Relaxed structures: Ni3Sn2 with Ag on 6 of 12 Ni sites

The cell and atoms relaxed within their starting symmetry. The learned potential PET-MAD chose the sites of any additives.

The crystal (Ag6Ni6Sn8), relaxed in r2SCAN:
{"group": "Pm", "cell": {"a": 7.56, "b": 5.449, "c": 8.644, "beta": 90.35}, "sites": [["Ag", "2c", 0.2345, 0.2488, 0.626], ["Ag", "2c", 0.2651, 0.2496, 0.1349], ["Ag", "2c", 0.744, 0.2496, 0.8715], ["Ni", "1a", 0.4185, 0, 0.87], ["Ni", "1a", 0.907, 0, 0.6278], ["Ni", "1b", 0.1046, 0.5, 0.377], ["Ni", "1b", 0.5897, 0.5, 0.1282], ["Ni", "2c", 0.7558, 0.2531, 0.3708], ["Sn", "1a", 0.0512, 0, 0.3605], ["Sn", "1a", 0.0756, 0, 0.8918], ["Sn", "1a", 0.5738, 0, 0.581], ["Sn", "1a", 0.6077, 0, 0.1487], ["Sn", "1b", 0.4105, 0.5, 0.8699], ["Sn", "1b", 0.4573, 0.5, 0.4], ["Sn", "1b", 0.8842, 0.5, 0.6063], ["Sn", "1b", 0.9212, 0.5, 0.1323]]}
